Relaxed structures: P4/mmm TiAl(101) on Cmc21 Si2N2O(100)

2 cells of TiAl(101) on 1 of Si2N2O(100), with [10-1] along [001]; the film is strained by −1.8% and −2.2% in the plane and +0.9% along its normal. The learned potential PET-MAD placed the film on the substrate, for up to three pairs of terminations. DFT then relaxed up to 6 Å on each side of the interface, with the rest of the substrate held and the rest of the film rigid, and the same atoms of each slab alone.

The slab of Cmc21 Si2N2O(100) alone (20 N, 10 O and 20 Si atoms), relaxed in r2SCAN+rVV10:
50
Lattice="4.8488 0 0 0 5.4893 0 0 0 35.84" pbc="T T F"
O 0.34 1.614 6.729
Si 0.057 1.877 8.198
N 3.216 2.065 8.77
N 0.759 3.452 8.795
Si 2.4 3.494 8.757
N 3.203 4.841 9.288
N 0.746 0.736 9.386
Si 2.412 0.851 9.689
Si 0.031 4.72 9.697
O 2.706 1.145 11.262
O 0.224 4.321 11.262
Si 2.423 0.83 12.831
Si 4.848 4.659 12.831
N 0.749 0.682 13.193
N 3.174 4.807 13.193
N 3.174 2.062 13.77
N 0.749 3.427 13.77
Si 4.848 1.915 14.132
Si 2.423 3.575 14.132
O 0.255 1.574 15.7
O 2.679 3.915 15.7
Si 4.848 1.915 17.268
Si 2.423 3.575 17.268
N 3.174 2.062 17.63
N 0.749 3.427 17.63
N 0.749 0.682 18.207
N 3.174 4.807 18.207
Si 2.423 0.83 18.57
Si 4.848 4.659 18.57
O 2.679 1.171 20.137
O 0.255 4.319 20.137
Si 2.423 0.83 21.705
Si 4.848 4.659 21.705
N 0.749 0.682 22.067
N 3.174 4.807 22.067
N 3.174 2.062 22.644
N 0.749 3.427 22.644
Si 4.848 1.915 23.007
Si 2.423 3.575 23.007
O 0.295 1.596 24.572
O 2.648 3.922 24.576
Si 4.837 1.88 26.147
Si 2.454 3.503 26.139
N 3.17 1.993 26.43
N 0.778 3.377 26.557
N 0.793 0.659 27.049
N 3.18 4.768 27.048
Si 4.819 4.725 27.095
Si 2.478 0.855 27.633
O 2.757 1.165 29.09

The strained slab of P4/mmm TiAl(101) alone (10 Al and 10 Ti atoms), relaxed in r2SCAN+rVV10:
20
Lattice="4.8488 0 0 0 5.4893 0 0 0 23.04" pbc="T T F"
Al 3.6 1.307 6.799
Al 3.601 4.052 6.799
Ti 1.169 2.68 6.938
Ti 1.169 5.425 6.937
Al 0.304 1.308 9.191
Ti 2.742 2.68 9.201
Al 0.304 4.052 9.191
Ti 2.742 5.424 9.201
Al 1.87 1.308 11.518
Ti 4.294 2.681 11.518
Al 1.87 4.053 11.518
Ti 4.294 5.425 11.518
Al 3.448 1.308 13.849
Ti 1.023 2.679 13.822
Al 3.448 4.052 13.849
Ti 1.023 5.424 13.822
Ti 2.608 2.677 16.125
Ti 2.608 5.421 16.125
Al 0.169 1.303 16.259
Al 0.169 4.047 16.259
